Relaxed structures from a DFT study of an interstitial O2 molecule in amorphous In-Ga-Zn oxide (In:Ga:Zn = 2:1:2)

They can include metastable forms and reference structures, such as a clean host or a free molecule. Learned potentials proposed many of the starting structures, and made any amorphous part.

A periodic cell (Ga14In28O93Zn28, net moment 2 μB), relaxed in r2SCAN:
163
Lattice="12.7584 0 0 0 12.7584 0 0 0 12.7584" pbc="T T T"
O 3.695 1.772 0.098
O 3.159 8.339 0.123
Zn 11.193 2.942 0.202
Zn 4.581 6.896 0.218
Zn 4.415 10.088 0.156
In 0.544 5.657 0.295
In 8.342 5.382 0.431
O 9.058 0.435 0.494
Ga 0.605 11.85 0.493
Zn 10.204 10.59 0.568
In 5.758 2.645 0.667
O 10.822 8.574 0.681
O 9.539 3.784 1.04
O 6.102 10.98 1.119
In 7.333 9.166 1.168
O 11.699 11.69 1.343
O 1.513 2.654 1.381
Zn 12.619 8.952 1.432
O 8.221 7.165 1.505
O 1.892 12.573 1.618
O 0.907 7.227 1.682
O 11.303 1.908 1.951
O 12.278 4.821 2.025
O 4.261 6.545 2.006
In 9.012 1.857 2.091
O 4.456 3.425 2.089
O 3.674 10.125 2.07
O 6.975 1.847 2.161
O 9.045 9.986 2.225
In 3.169 1.634 2.251
In 2.77 8.128 2.251
Ga 11.341 0.184 2.605
Zn 0.065 3.007 2.578
In 9.892 8.036 2.614
Zn 10.409 4.472 2.661
O 2.172 5.043 2.674
O 1.035 9.915 2.745
Ga 2.315 11.208 2.724
Ga 4.845 5.046 2.884
O 6.69 5.173 3.086
O 6.306 8.768 3.125
In 5.37 10.819 3.101
O 4.403 0.115 3.224
Zn 12.517 6.573 3.244
Zn 7.17 6.995 3.275
O 11.735 8.496 3.404
O 9.695 0.258 3.494
O 1.872 4.207 3.499
Zn 8.703 11.293 3.512
O 10.528 6.092 3.613
Zn 6.134 1.031 3.67
O 9.317 3.212 3.826
O 12.539 12.455 3.939
O 6.942 11.949 4.003
O 3.079 8.078 4.29
In 12.314 10.292 4.281
O 3.142 2.068 4.393
Zn 7.536 3.987 4.376
O 8.655 7.719 4.392
O 2.472 11.492 4.526
O 12.456 2.687 4.573
O 4.15 5.118 4.607
O 0.704 6.252 4.929
Ga 3.249 0.331 5.044
O 6.318 2.485 5.028
O 10.287 10.695 4.976
Zn 2.762 6.379 5.092
O 4.919 10.177 5.126
Ga 0.138 0.965 5.219
Zn 6.088 8.571 5.156
Ga 9.748 6.347 5.31
Zn 0.31 4.419 5.472
In 2.906 9.702 5.52
Zn 9.819 12.494 5.549
In 10.391 2.916 5.596
In 4.361 3.325 5.595
O 8.283 5.274 5.71
Zn 9.312 9.139 5.663
O 0.728 9.53 5.878
In 6.353 11.482 6.033
Zn 12.702 7.593 6.119
O 7.488 9.667 6.083
O 4.688 0.112 6.219
O 1.648 0.654 6.162
O 11.203 4.771 6.153
O 11.302 0.857 6.283
O 10.661 7.719 6.262
O 8.105 12.741 6.447
Zn 7.321 1.92 6.598
O 1.854 3.868 6.551
O 2.497 6.746 6.987
O 5.667 7.584 6.958
O 8.972 2.738 7.057
O 5.658 4.26 7.129
In 7.026 5.857 7.268
Zn 1.793 2.091 7.469
O 3.811 2.376 7.609
O 3.081 9.705 7.673
Ga 2.024 5.171 7.831
Ga 4.699 0.752 7.938
O 8.395 7.418 7.915
Zn 11.458 4.901 8.044
In 0.88 9.871 7.972
Ga 11.717 0.394 8.104
O 12.703 7.998 8.081
In 7.065 9.067 8.1
In 3.836 7.685 8.229
O 6.037 11.106 8.165
O 6.474 1.209 8.317
Zn 10.679 7.981 8.286
O 0.272 1.607 8.537
O 12.314 11.451 8.47
In 8.118 12.258 8.493
Ga 4.709 3.722 8.598
O 8.753 10.299 8.579
O 10.069 0.544 8.935
Zn 9.494 2.566 8.867
O 0.523 5.102 8.853
O 3.508 5.054 8.955
O 3.671 0.028 9.244
O 10.471 6.183 9.165
In 4.199 10.745 9.338
O 11.066 3.538 9.376
O 7.369 5.388 9.359
O 5.178 8.809 9.486
Zn 0.475 6.895 9.593
Ga 8.698 6.64 9.696
O 2.48 7.381 9.933
O 1.46 10.079 9.951
O 10.775 8.784 10.126
O 5.347 3.21 10.204
In 0.01 2.685 10.328
In 6.809 1.709 10.373
O 7.76 8.174 10.391
O 8.687 2.462 10.608
In 9.162 9.994 10.558
In 12.517 11.111 10.6
O 7.882 12.454 10.567
Zn 10.727 4.902 10.741
Zn 6.301 4.807 10.822
Zn 3.166 5.735 10.758
O 1.997 2.384 10.886
Ga 6.021 7.969 10.91
In 9.808 0.652 11.22
O 5.085 6.361 11.168
In 2.994 0.399 11.277
O 3.943 11.189 11.402
O 10.632 11.392 11.37
O 0.139 7.16 11.529
In 1.72 8.702 11.492
O 11.55 1.616 11.643
O 9.448 6.144 11.56
O 0.987 12.551 11.599
Zn 10.956 7.709 11.723
O 12.204 4.278 11.883
O 6.105 1.041 12.166
O 2.442 4.937 12.35
O 8.357 10.306 12.426
Ga 2.371 3.091 12.545
O 5.804 8.541 12.626
O 0.506 10.063 12.61
O 6.641 4.388 12.659
In 7.3 12.197 12.704

A periodic cell (Ga14In28O93Zn28, net moment 2 μB), relaxed in HSE06:
163
Lattice="12.7584 0 0 0 12.7584 0 0 0 12.7584" pbc="T T T"
O 3.704 1.766 0.092
O 3.145 8.359 0.133
Zn 11.174 2.932 0.192
Zn 4.578 6.936 0.232
Zn 4.408 10.105 0.157
In 0.537 5.649 0.294
In 8.354 5.382 0.418
O 9.045 0.45 0.485
Ga 0.613 11.833 0.508
Zn 10.21 10.576 0.557
In 5.785 2.655 0.672
O 10.824 8.571 0.686
O 9.534 3.79 1.044
O 6.11 10.992 1.118
In 7.331 9.178 1.158
O 11.695 11.696 1.332
O 1.543 2.639 1.407
Zn 12.626 8.942 1.441
O 8.225 7.169 1.479
O 1.895 12.562 1.626
O 0.916 7.217 1.684
O 11.29 1.898 1.945
O 12.29 4.812 2.026
O 4.253 6.55 2.014
In 9.014 1.862 2.089
O 4.471 3.431 2.069
O 3.676 10.125 2.081
In 3.2 1.631 2.248
O 6.988 1.862 2.169
O 9.033 9.979 2.214
In 2.77 8.129 2.259
Ga 11.33 0.176 2.598
Zn 0.06 2.986 2.562
In 9.889 8.044 2.603
Zn 10.421 4.47 2.659
O 2.182 5.012 2.671
Ga 2.32 11.207 2.735
O 1.03 9.928 2.758
Ga 4.846 5.05 2.88
O 6.682 5.181 3.101
O 6.308 8.777 3.117
In 5.372 10.821 3.097
O 4.414 0.115 3.209
Zn 7.174 7.003 3.239
Zn 12.518 6.576 3.25
O 11.726 8.504 3.4
O 9.688 0.257 3.484
O 1.901 4.216 3.509
Zn 8.7 11.292 3.5
O 10.52 6.102 3.597
Zn 6.144 1.032 3.67
O 9.326 3.215 3.826
O 12.519 12.446 3.938
O 6.936 11.94 4.008
O 3.053 8.098 4.298
In 12.31 10.288 4.28
O 3.204 2.072 4.392
Zn 7.547 4.001 4.384
O 8.653 7.724 4.369
O 2.491 11.505 4.529
O 12.45 2.677 4.567
O 4.142 5.11 4.598
O 0.704 6.259 4.939
Ga 3.264 0.343 5.047
O 6.339 2.486 5.042
O 10.285 10.692 4.963
Zn 2.772 6.395 5.109
O 4.914 10.183 5.121
Ga 0.131 0.959 5.207
Zn 6.09 8.591 5.157
Ga 9.733 6.356 5.288
Zn 0.303 4.422 5.487
In 2.901 9.721 5.524
In 10.403 2.918 5.581
In 4.4 3.334 5.589
Zn 9.307 9.139 5.648
Zn 9.826 12.488 5.551
O 8.274 5.298 5.725
O 0.725 9.556 5.883
In 6.352 11.476 6.031
O 1.65 0.676 6.132
O 11.201 4.754 6.149
Zn 12.685 7.609 6.112
O 7.486 9.67 6.088
O 4.694 0.101 6.225
O 10.645 7.71 6.25
O 11.31 0.846 6.283
O 8.107 12.714 6.457
Zn 7.348 1.891 6.599
O 1.83 3.873 6.574
O 9 2.713 7.037
O 2.539 6.735 7.01
O 5.666 7.599 6.979
O 5.636 4.301 7.131
In 7.022 5.876 7.283
Zn 1.792 2.093 7.455
O 3.829 2.378 7.586
O 3.065 9.73 7.681
Ga 2.026 5.173 7.845
Ga 4.709 0.761 7.934
O 8.383 7.432 7.933
Zn 11.463 4.892 8.04
In 0.865 9.877 7.975
Ga 11.724 0.392 8.101
O 12.683 8.02 8.07
In 7.062 9.07 8.095
In 3.826 7.731 8.236
O 6.034 11.098 8.157
O 6.483 1.2 8.322
Zn 10.658 7.947 8.278
O 0.284 1.589 8.549
O 12.33 11.461 8.482
In 8.118 12.254 8.5
Ga 4.704 3.721 8.59
O 8.722 10.303 8.604
O 0.511 5.149 8.835
O 10.073 0.524 8.927
Zn 9.525 2.545 8.854
O 3.468 4.993 8.993
O 10.438 6.149 9.15
O 3.696 0.04 9.252
In 4.233 10.769 9.338
O 11.095 3.517 9.368
O 7.352 5.413 9.363
O 5.172 8.825 9.492
Zn 0.482 6.926 9.583
Ga 8.691 6.646 9.71
O 2.487 7.388 9.939
O 1.392 10.032 9.963
O 10.702 8.722 10.127
O 5.374 3.207 10.179
In 0.002 2.648 10.342
In 6.82 1.714 10.371
O 7.745 8.164 10.412
O 8.697 2.439 10.584
In 9.15 9.975 10.563
In 12.525 11.139 10.606
O 7.873 12.461 10.564
Zn 10.742 4.894 10.72
Zn 6.282 4.815 10.822
Zn 3.16 5.735 10.766
O 1.973 2.361 10.916
Ga 6.008 7.973 10.911
In 9.797 0.635 11.213
O 5.076 6.371 11.186
In 2.991 0.4 11.279
O 10.632 11.375 11.345
O 3.937 11.199 11.388
O 0.14 7.152 11.536
In 1.706 8.694 11.507
O 11.531 1.598 11.636
O 9.455 6.125 11.559
O 1 12.534 11.613
Zn 10.951 7.693 11.733
O 12.197 4.266 11.889
O 6.135 1.066 12.171
O 2.417 4.922 12.353
O 8.353 10.319 12.421
Ga 2.373 3.08 12.56
O 5.8 8.562 12.622
O 0.511 10.059 12.625
O 6.667 4.384 12.651
In 7.301 12.206 12.7

A periodic cell (Ga14In28O93Zn28, charge -1, net moment 1 μB), relaxed in r2SCAN:
163
Lattice="12.7584 0 0 0 12.7584 0 0 0 12.7584" pbc="T T T"
O 3.717 1.766 0.078
O 3.174 8.331 0.105
Zn 4.59 6.872 0.203
Zn 4.421 10.077 0.155
Zn 11.279 2.976 0.252
In 0.625 5.634 0.324
In 8.359 5.366 0.419
O 9.064 0.431 0.509
Ga 0.601 11.871 0.499
Zn 10.206 10.608 0.587
In 5.759 2.642 0.681
O 10.817 8.589 0.681
O 9.539 3.762 1.03
O 6.103 10.973 1.12
In 7.337 9.156 1.173
O 1.491 2.651 1.257
O 11.697 11.737 1.345
Zn 12.613 8.961 1.434
O 8.225 7.148 1.501
O 1.891 12.587 1.625
O 0.904 7.256 1.662
O 12.203 4.86 1.938
O 11.359 1.969 2.008
O 4.258 6.538 1.985
In 9.021 1.863 2.096
O 4.44 3.409 2.091
O 3.667 10.115 2.062
In 3.116 1.68 2.247
O 6.98 1.833 2.164
In 2.777 8.099 2.236
O 9.044 9.981 2.23
Ga 11.377 0.234 2.624
Zn 0.164 3.119 2.585
In 9.891 8.021 2.62
Zn 10.393 4.466 2.663
O 1.013 9.948 2.732
Ga 2.32 11.212 2.72
Ga 4.763 5.037 2.898
O 2.054 5.123 2.894
O 6.634 5.16 3.081
O 6.31 8.758 3.118
In 5.362 10.817 3.099
O 4.388 0.112 3.205
Zn 12.536 6.557 3.227
Zn 7.161 6.965 3.269
O 11.732 8.5 3.402
O 9.711 0.271 3.493
Zn 8.714 11.307 3.505
O 1.597 4.12 3.636
O 10.531 6.089 3.611
Zn 6.108 1.031 3.663
O 9.286 3.222 3.827
O 6.941 11.945 3.997
O 12.548 12.456 3.958
O 3.063 8.064 4.271
In 12.306 10.298 4.276
O 3.134 2.047 4.396
Zn 7.499 3.99 4.366
O 8.648 7.69 4.393
O 2.482 11.473 4.525
O 4.175 5.122 4.648
O 12.366 2.65 4.674
Ga 3.242 0.317 5.043
O 6.298 2.472 5.031
O 0.626 6.301 4.967
Zn 2.665 6.316 4.964
O 10.27 10.691 4.961
Zn 6.102 8.558 5.145
O 4.921 10.158 5.121
Ga 0.115 0.946 5.269
Ga 9.78 6.312 5.329
Zn 0.375 4.401 5.401
In 2.901 9.672 5.508
In 10.389 2.941 5.593
In 4.326 3.319 5.6
Zn 9.306 9.124 5.641
Zn 9.809 12.485 5.559
O 8.279 5.262 5.708
O 0.72 9.556 5.886
In 6.352 11.473 6.027
O 11.176 4.82 6.134
Zn 12.672 7.625 6.139
O 7.492 9.662 6.082
O 4.684 0.096 6.218
O 1.65 0.635 6.18
O 11.292 0.776 6.328
O 10.638 7.736 6.28
O 8.095 12.733 6.455
Zn 7.315 1.928 6.597
O 1.861 3.84 6.582
O 2.519 6.743 6.922
O 5.689 7.573 6.948
O 8.983 2.714 7.058
O 5.685 4.225 7.137
In 7.035 5.84 7.271
Zn 1.786 2.075 7.491
O 3.814 2.361 7.619
O 3.091 9.696 7.662
Ga 2.033 5.194 7.796
Ga 4.702 0.738 7.937
O 8.393 7.406 7.935
Zn 11.479 4.907 8.02
In 0.899 9.879 7.98
Ga 11.707 0.359 8.131
O 12.702 8.023 8.097
In 7.073 9.059 8.094
In 3.849 7.665 8.187
O 6.038 11.098 8.164
O 6.475 1.203 8.322
Zn 10.68 7.993 8.301
O 12.299 11.417 8.502
In 8.113 12.254 8.503
O 0.274 1.56 8.563
Ga 4.708 3.715 8.595
O 8.751 10.293 8.598
O 0.535 5.132 8.825
Zn 9.515 2.567 8.87
O 3.533 5.082 8.916
O 10.063 0.535 8.965
O 3.674 0.006 9.238
O 10.49 6.185 9.165
In 4.198 10.723 9.337
O 11.095 3.538 9.359
O 7.393 5.366 9.364
O 5.196 8.793 9.471
Zn 0.485 6.902 9.594
Ga 8.715 6.622 9.707
O 2.493 7.399 9.905
O 1.493 10.093 9.958
O 10.797 8.79 10.148
O 5.341 3.207 10.206
In 0.02 2.655 10.342
In 6.812 1.712 10.375
O 7.787 8.155 10.419
O 8.69 2.466 10.602
In 9.172 9.988 10.575
In 12.521 11.09 10.621
O 7.881 12.455 10.576
Zn 10.792 4.909 10.736
Zn 3.186 5.756 10.717
O 2.034 2.377 10.829
Zn 6.311 4.795 10.819
Ga 6.038 7.966 10.906
In 9.811 0.664 11.239
O 5.106 6.357 11.154
In 3.002 0.39 11.271
O 3.961 11.182 11.4
O 10.633 11.398 11.385
O 0.167 7.15 11.535
In 1.727 8.7 11.49
O 9.484 6.127 11.562
O 0.99 12.56 11.597
O 11.547 1.632 11.674
Zn 10.986 7.699 11.739
O 12.271 4.274 11.86
O 6.128 1.048 12.173
O 2.502 4.944 12.306
O 8.356 10.309 12.436
Ga 2.415 3.097 12.485
O 5.812 8.535 12.622
O 0.505 10.078 12.604
O 6.649 4.379 12.656
In 7.303 12.196 12.713

A periodic cell (Ga14In28O93Zn28, charge -1, net moment 1 μB), relaxed in HSE06:
163
Lattice="12.7584 0 0 0 12.7584 0 0 0 12.7584" pbc="T T T"
O 3.73 1.762 0.069
O 3.158 8.354 0.117
Zn 11.261 2.964 0.238
Zn 4.584 6.915 0.221
Zn 4.416 10.095 0.157
In 0.607 5.634 0.312
In 8.369 5.367 0.405
O 9.056 0.445 0.496
Ga 0.615 11.857 0.521
Zn 10.214 10.597 0.575
In 5.785 2.651 0.682
O 10.819 8.587 0.685
O 9.533 3.768 1.027
O 6.112 10.986 1.119
In 7.335 9.169 1.163
O 1.528 2.625 1.287
O 11.696 11.746 1.336
Zn 12.62 8.953 1.443
O 8.23 7.152 1.474
O 1.901 12.575 1.639
O 0.913 7.246 1.663
O 12.217 4.852 1.928
O 11.351 1.963 2
O 4.24 6.539 1.995
In 9.025 1.869 2.09
O 4.457 3.413 2.069
O 3.671 10.114 2.075
In 3.157 1.672 2.246
O 6.993 1.844 2.165
In 2.773 8.101 2.247
O 9.034 9.975 2.218
Ga 11.368 0.231 2.618
Zn 0.17 3.104 2.569
In 9.889 8.03 2.61
Zn 10.407 4.467 2.65
O 1.011 9.96 2.745
Ga 2.328 11.209 2.735
Ga 4.762 5.036 2.895
O 2.05 5.096 2.94
O 6.623 5.17 3.093
O 6.311 8.766 3.11
In 5.367 10.819 3.095
O 4.402 0.11 3.191
Zn 12.538 6.563 3.235
Zn 7.167 6.973 3.234
O 11.723 8.513 3.393
O 9.706 0.273 3.483
Zn 8.716 11.306 3.494
O 10.527 6.098 3.591
Zn 6.124 1.028 3.661
O 1.564 4.12 3.653
O 9.292 3.232 3.816
O 6.938 11.934 4.003
O 12.529 12.446 3.955
O 3.039 8.085 4.281
In 12.303 10.297 4.276
O 3.2 2.052 4.394
Zn 7.51 4.007 4.37
O 8.649 7.692 4.369
O 2.502 11.486 4.532
O 4.166 5.107 4.641
O 12.347 2.634 4.675
O 10.264 10.687 4.945
Ga 3.256 0.33 5.048
O 6.326 2.471 5.041
O 0.627 6.318 4.979
Zn 2.673 6.329 4.983
Zn 6.098 8.575 5.146
O 4.916 10.165 5.117
Ga 0.103 0.936 5.262
Ga 9.775 6.316 5.307
Zn 0.367 4.409 5.412
In 2.895 9.69 5.514
In 10.394 2.955 5.567
In 4.378 3.322 5.594
Zn 9.297 9.119 5.625
Zn 9.819 12.476 5.565
O 8.276 5.283 5.721
O 0.717 9.584 5.894
In 6.349 11.466 6.026
O 1.653 0.66 6.149
O 11.174 4.814 6.121
Zn 12.658 7.645 6.136
O 7.486 9.662 6.087
O 4.693 0.088 6.224
O 11.308 0.744 6.336
O 10.623 7.729 6.266
O 8.097 12.703 6.466
Zn 7.346 1.894 6.595
O 1.825 3.848 6.61
O 2.553 6.734 6.946
O 9.018 2.683 7.031
O 5.686 7.585 6.97
O 5.672 4.264 7.137
In 7.035 5.859 7.283
Zn 1.783 2.079 7.478
O 3.833 2.365 7.596
O 3.076 9.716 7.671
Ga 2.034 5.197 7.812
Ga 4.713 0.748 7.932
Zn 11.487 4.9 8.01
O 8.382 7.424 7.952
In 0.885 9.884 7.988
Ga 11.717 0.351 8.134
O 12.678 8.047 8.092
In 7.064 9.062 8.091
In 3.839 7.702 8.196
O 6.033 11.09 8.156
O 6.485 1.193 8.326
Zn 10.652 7.955 8.29
O 12.317 11.422 8.525
In 8.11 12.248 8.511
O 0.29 1.536 8.579
Ga 4.707 3.718 8.585
O 8.716 10.296 8.624
O 0.524 5.177 8.814
Zn 9.551 2.539 8.851
O 3.502 5.035 8.949
O 10.068 0.511 8.959
O 10.452 6.144 9.145
O 3.698 0.018 9.244
O 11.127 3.513 9.34
In 4.226 10.745 9.336
O 7.372 5.394 9.367
O 5.187 8.805 9.477
Zn 0.488 6.933 9.586
Ga 8.706 6.631 9.721
O 2.497 7.405 9.914
O 1.44 10.056 9.973
O 10.711 8.715 10.146
O 5.368 3.204 10.179
In 6.827 1.719 10.371
In 0.016 2.626 10.352
O 7.767 8.144 10.443
O 8.704 2.444 10.573
In 9.161 9.969 10.58
In 12.541 11.127 10.637
O 7.875 12.463 10.575
Zn 10.795 4.892 10.707
Zn 3.178 5.755 10.728
Zn 6.29 4.805 10.818
O 2.014 2.361 10.86
Ga 6.021 7.969 10.909
In 9.804 0.646 11.229
O 5.092 6.367 11.176
In 3.007 0.397 11.272
O 3.96 11.195 11.387
O 10.638 11.377 11.361
O 0.163 7.151 11.541
In 1.713 8.694 11.505
O 9.488 6.107 11.559
O 1.011 12.549 11.622
O 11.532 1.614 11.661
Zn 10.971 7.681 11.749
O 12.259 4.262 11.857
O 6.16 1.073 12.175
O 2.469 4.931 12.31
O 8.353 10.322 12.429
Ga 2.417 3.087 12.504
O 6.674 4.375 12.646
O 5.807 8.555 12.62
O 0.51 10.078 12.618
In 7.305 12.206 12.709

A periodic cell (Ga14In28O93Zn28, charge -2), relaxed in r2SCAN:
163
Lattice="12.7584 0 0 0 12.7584 0 0 0 12.7584" pbc="T T T"
Zn 11.06 3.095 0.245
Zn 4.483 6.948 0.225
O 3.089 8.423 0.151
Zn 4.291 10.178 0.246
O 3.699 1.829 0.297
Ga 0.416 11.801 0.306
In 8.339 5.481 0.422
In 0.678 5.586 0.401
O 8.953 0.426 0.521
Zn 10.096 10.632 0.624
In 5.777 2.689 0.696
O 10.752 8.579 0.716
O 2.206 11.957 0.726
O 9.444 3.893 1.099
In 7.237 9.208 1.24
O 6.027 11.038 1.175
O 11.602 11.69 1.328
Zn 12.58 8.978 1.436
O 1.764 3.362 1.536
O 8.155 7.213 1.549
O 0.906 7.24 1.716
O 0.528 0.938 1.997
O 11.103 2.067 1.982
O 4.109 6.581 2.007
In 8.984 1.843 2.143
O 12.264 4.841 2.089
O 6.966 1.887 2.2
O 4.622 3.537 2.194
O 3.653 10.177 2.177
In 2.709 8.24 2.285
O 8.98 9.99 2.265
In 3.213 1.997 2.444
Zn 0.125 2.977 2.492
Ga 2.259 11.451 2.542
Ga 11.474 0.293 2.566
In 9.868 8.054 2.637
Zn 10.415 4.424 2.731
O 0.977 10.094 2.656
O 1.621 0.593 2.904
Ga 4.782 5.182 2.951
Zn 12.493 6.546 3.235
O 6.258 8.813 3.183
In 5.312 10.935 3.169
O 4.425 0.247 3.291
O 6.605 5.29 3.283
Zn 7.164 7.071 3.354
O 11.745 8.492 3.394
O 9.733 0.277 3.477
Zn 8.729 11.34 3.536
O 10.489 6.099 3.63
Zn 6.152 1.104 3.735
O 9.287 3.232 3.919
O 6.954 12.001 4.039
O 12.269 12.387 4.15
O 3.037 8.121 4.314
In 12.291 10.295 4.264
Zn 7.547 4.049 4.435
O 8.667 7.75 4.434
O 2.527 11.532 4.438
O 12.497 2.69 4.534
O 3.214 2.195 4.567
O 3.969 5.125 4.604
O 0.66 6.234 4.928
Ga 3.272 0.377 5.024
O 10.24 10.673 4.989
O 6.372 2.536 5.104
Zn 2.653 6.415 5.06
Ga 0.198 0.972 5.167
Zn 6.067 8.628 5.191
O 4.935 10.237 5.186
Ga 9.767 6.36 5.338
Zn 0.315 4.384 5.428
In 2.899 9.793 5.469
Zn 9.939 12.528 5.498
In 10.406 2.911 5.653
In 4.436 3.414 5.663
Zn 9.3 9.155 5.704
O 8.303 5.32 5.787
O 0.733 9.535 5.847
Zn 12.705 7.606 6.134
O 7.484 9.697 6.121
In 6.386 11.549 6.067
O 1.667 0.657 6.173
O 11.219 4.768 6.188
O 4.686 0.143 6.255
O 11.334 0.957 6.325
O 10.665 7.729 6.292
O 8.188 0.005 6.476
O 1.791 3.885 6.599
Zn 7.381 1.931 6.653
O 2.468 6.806 6.975
O 5.679 7.607 6.971
O 8.995 2.796 7.147
O 5.66 4.341 7.181
In 7.057 5.907 7.331
Zn 1.78 2.104 7.477
O 3.101 9.768 7.648
O 3.8 2.436 7.658
Ga 2.005 5.227 7.814
In 0.906 9.926 7.922
Ga 4.654 0.791 7.973
O 8.408 7.469 8.008
Ga 11.732 0.41 8.118
Zn 11.498 4.884 8.079
O 12.698 8.061 8.082
In 7.057 9.109 8.119
In 3.836 7.754 8.193
O 6.078 11.14 8.183
O 6.449 1.246 8.317
Zn 10.693 8.019 8.317
O 12.208 11.406 8.355
In 8.178 12.277 8.518
O 0.303 1.584 8.608
Ga 4.694 3.769 8.635
O 8.757 10.297 8.645
O 3.507 5.126 8.919
O 0.529 5.205 8.857
O 10.098 0.573 8.997
Zn 9.532 2.617 8.954
O 10.507 6.221 9.189
O 3.662 0.063 9.298
In 4.228 10.811 9.325
O 7.402 5.396 9.405
O 11.139 3.547 9.46
O 5.222 8.847 9.479
Zn 0.501 6.976 9.598
Ga 8.73 6.635 9.768
O 2.506 7.484 9.906
O 1.381 10.089 9.916
O 5.334 3.275 10.24
O 10.855 8.903 10.174
In 6.753 1.717 10.367
In 12.745 2.498 10.478
O 7.78 8.148 10.512
In 12.268 10.896 10.479
O 8.632 2.465 10.635
In 9.085 9.955 10.634
O 7.804 12.474 10.567
Zn 3.188 5.842 10.696
Zn 10.916 5.002 10.774
Zn 6.295 4.858 10.861
Ga 6.006 8.037 10.961
O 1.955 2.258 11.104
O 5.088 6.423 11.182
In 9.731 0.658 11.283
O 3.946 11.145 11.374
O 10.483 11.402 11.394
O 0.644 12.52 11.36
In 2.782 0.216 11.545
In 1.688 8.765 11.486
O 9.523 6.177 11.577
O 0.18 7.117 11.551
O 11.407 1.677 11.797
Zn 11.06 7.763 11.77
O 12.278 4.27 11.959
O 6.065 1.094 12.178
O 2.55 5.015 12.261
O 0.245 9.97 12.469
O 8.243 10.316 12.472
Ga 2.491 3.183 12.594
O 6.626 4.465 12.7
O 5.729 8.586 12.671
In 7.204 12.215 12.713

A periodic cell (Ga14In28O93Zn28, charge -2), relaxed in HSE06:
163
Lattice="12.7584 0 0 0 12.7584 0 0 0 12.7584" pbc="T T T"
Zn 11.066 3.08 0.243
Zn 4.494 6.986 0.237
O 3.082 8.439 0.154
Zn 4.287 10.195 0.241
O 3.712 1.829 0.296
Ga 0.41 11.766 0.306
In 8.357 5.476 0.411
In 0.665 5.592 0.394
O 8.948 0.442 0.514
Zn 10.102 10.618 0.621
In 5.799 2.693 0.705
O 10.754 8.573 0.723
O 2.189 11.964 0.737
O 9.455 3.901 1.1
In 7.236 9.217 1.233
O 6.033 11.047 1.171
O 11.601 11.699 1.323
Zn 12.584 8.965 1.449
O 8.161 7.212 1.524
O 1.783 3.333 1.56
O 0.92 7.239 1.716
O 0.542 0.94 2.038
O 11.108 2.063 1.98
O 4.113 6.587 2.013
In 8.998 1.848 2.144
O 12.283 4.844 2.09
O 6.988 1.914 2.214
O 4.626 3.54 2.175
O 3.648 10.183 2.178
In 2.719 8.239 2.288
O 8.972 9.982 2.257
In 3.231 1.991 2.445
Zn 0.137 2.974 2.505
Ga 2.253 11.454 2.55
Ga 11.482 0.294 2.566
In 9.866 8.057 2.63
Zn 10.429 4.427 2.728
O 0.965 10.111 2.663
O 1.625 0.596 2.908
Ga 4.771 5.176 2.951
Zn 12.501 6.546 3.241
O 6.256 8.816 3.167
In 5.309 10.943 3.159
O 4.435 0.249 3.277
O 6.583 5.297 3.31
Zn 7.165 7.07 3.312
O 11.737 8.499 3.396
O 9.737 0.281 3.47
Zn 8.732 11.345 3.522
O 10.484 6.108 3.622
Zn 6.16 1.109 3.734
O 9.3 3.239 3.924
O 6.95 11.993 4.035
O 12.264 12.384 4.154
O 3.008 8.136 4.317
In 12.289 10.297 4.261
Zn 7.555 4.057 4.444
O 8.66 7.752 4.411
O 2.546 11.538 4.438
O 12.495 2.687 4.544
O 3.256 2.193 4.561
O 3.944 5.108 4.592
O 0.661 6.243 4.941
Ga 3.286 0.383 5.019
O 10.239 10.672 4.974
O 6.381 2.542 5.119
Zn 2.659 6.426 5.079
Ga 0.198 0.969 5.164
Zn 6.072 8.646 5.182
O 4.932 10.241 5.172
Ga 9.746 6.37 5.32
Zn 0.316 4.389 5.449
In 2.898 9.807 5.465
Zn 9.95 12.525 5.497
In 10.421 2.912 5.645
In 4.455 3.423 5.66
Zn 9.295 9.156 5.683
O 8.29 5.342 5.803
O 0.731 9.559 5.844
Zn 12.676 7.625 6.116
O 7.483 9.7 6.119
In 6.388 11.542 6.056
O 4.705 0.136 6.239
O 1.674 0.667 6.154
O 11.218 4.755 6.186
O 11.343 0.952 6.327
O 10.641 7.725 6.286
O 8.189 12.739 6.482
O 1.775 3.878 6.623
Zn 7.402 1.906 6.652
O 2.528 6.773 7.004
O 5.675 7.628 6.988
O 9.018 2.774 7.128
O 5.623 4.388 7.185
In 7.044 5.925 7.342
Zn 1.79 2.092 7.476
O 3.826 2.424 7.632
O 3.085 9.784 7.648
Ga 2.01 5.211 7.835
In 0.894 9.933 7.916
Ga 4.675 0.784 7.953
O 8.383 7.483 8.024
Ga 11.738 0.409 8.12
Zn 11.49 4.895 8.076
O 12.687 8.078 8.061
In 7.048 9.118 8.107
In 3.829 7.801 8.198
O 6.071 11.134 8.166
O 6.463 1.232 8.321
Zn 10.687 8.009 8.318
O 12.22 11.412 8.365
In 8.179 12.275 8.521
O 0.307 1.577 8.619
Ga 4.69 3.751 8.631
O 8.725 10.3 8.667
O 0.512 5.243 8.837
Zn 9.555 2.599 8.943
O 10.1 0.555 8.989
O 3.449 5.024 8.983
O 10.482 6.221 9.184
O 3.678 0.06 9.27
In 4.253 10.835 9.327
O 7.388 5.414 9.405
O 11.152 3.546 9.452
O 5.221 8.866 9.487
Zn 0.519 7.004 9.578
Ga 8.718 6.641 9.774
O 2.523 7.48 9.911
O 1.319 10.023 9.917
O 5.368 3.263 10.218
O 10.831 8.901 10.179
In 6.763 1.709 10.368
In 12.737 2.496 10.477
O 7.778 8.142 10.539
In 12.254 10.882 10.479
O 8.638 2.439 10.613
In 9.072 9.95 10.639
O 7.799 12.472 10.564
Zn 3.19 5.835 10.713
Zn 10.92 5.001 10.761
Zn 6.283 4.856 10.861
Ga 6.004 8.04 10.959
O 1.922 2.23 11.148
O 5.089 6.43 11.197
In 9.726 0.649 11.279
O 3.92 11.166 11.364
O 10.476 11.395 11.383
O 0.641 12.478 11.364
O 0.179 7.114 11.547
In 1.677 8.747 11.497
In 2.754 0.213 11.571
O 9.525 6.169 11.575
O 11.394 1.675 11.771
Zn 11.058 7.765 11.769
O 12.27 4.271 11.964
O 6.1 1.112 12.19
O 2.518 5 12.27
O 0.242 9.948 12.478
O 8.241 10.325 12.471
Ga 2.486 3.172 12.615
O 6.657 4.455 12.693
O 5.731 8.607 12.664
In 7.214 12.222 12.715
